Relaxed crystal structures

Cd2OTe (I-42d), relaxed in HSE06+D3:
{"group": "I-42d", "cell": {"a": 5.742, "c": 11.103}, "sites": [["Cd", "8d", 0.1576, 0.25, 0.125], ["O", "4a", 0, 0, 0], ["Te", "4b", 0, 0, 0.5]]}

LiGaTe2 (I-42d), relaxed in HSE06+D3:
{"group": "I-42d", "cell": {"a": 6.184, "c": 11.669}, "sites": [["Li", "4a", 0, 0, 0], ["Ga", "4b", 0, 0, 0.5], ["Te", "8d", 0.2584, 0.25, 0.125]]}

KGaTe2 (I-42d), relaxed in HSE06+D3:
{"group": "I-42d", "cell": {"a": 7.792, "c": 8.783}, "sites": [["K", "4a", 0, 0, 0], ["Ga", "4b", 0, 0, 0.5], ["Te", "8d", 0.3304, 0.25, 0.125]]}

AgGaTe2 (I-42d), relaxed in HSE06+D3:
{"group": "I-42d", "cell": {"a": 6.27, "c": 11.893}, "sites": [["Ag", "4a", 0, 0, 0], ["Ga", "4b", 0, 0, 0.5], ["Te", "8d", 0.2692, 0.25, 0.125]]}

LiInTe2 (I-42d), relaxed in HSE06+D3:
{"group": "I-42d", "cell": {"a": 6.288, "c": 12.463}, "sites": [["Li", "4a", 0, 0, 0], ["In", "4b", 0, 0, 0.5], ["Te", "8d", 0.2354, 0.25, 0.125]]}

CdZnTe2 (I-42d), relaxed in HSE06+D3:
{"group": "I-42d", "cell": {"a": 6.262, "c": 12.377}, "sites": [["Cd", "4a", 0, 0, 0], ["Zn", "4b", 0, 0, 0.5], ["Te", "8d", 0.273, 0.25, 0.125]]}

CuGaTe2 (I-42d), relaxed in HSE06+D3:
{"group": "I-42d", "cell": {"a": 5.962, "c": 11.811}, "sites": [["Cu", "4a", 0, 0, 0], ["Ga", "4b", 0, 0, 0.5], ["Te", "8d", 0.2419, 0.25, 0.125]]}

CuAlTe2 (I-42d), relaxed in HSE06+D3:
{"group": "I-42d", "cell": {"a": 5.973, "c": 11.79}, "sites": [["Cu", "4a", 0, 0, 0], ["Al", "4b", 0, 0, 0.5], ["Te", "8d", 0.2445, 0.25, 0.125]]}

Be2TeS (I-42d), relaxed in HSE06+D3:
{"group": "I-42d", "cell": {"a": 5.169, "c": 10.292}, "sites": [["Be", "8d", 0.2973, 0.25, 0.125], ["Te", "4a", 0, 0, 0], ["S", "4b", 0, 0, 0.5]]}

Be2TeSe (I-42d), relaxed in HSE06+D3:
{"group": "I-42d", "cell": {"a": 5.31, "c": 10.602}, "sites": [["Be", "8d", 0.2782, 0.25, 0.125], ["Te", "4a", 0, 0, 0], ["Se", "4b", 0, 0, 0.5]]}
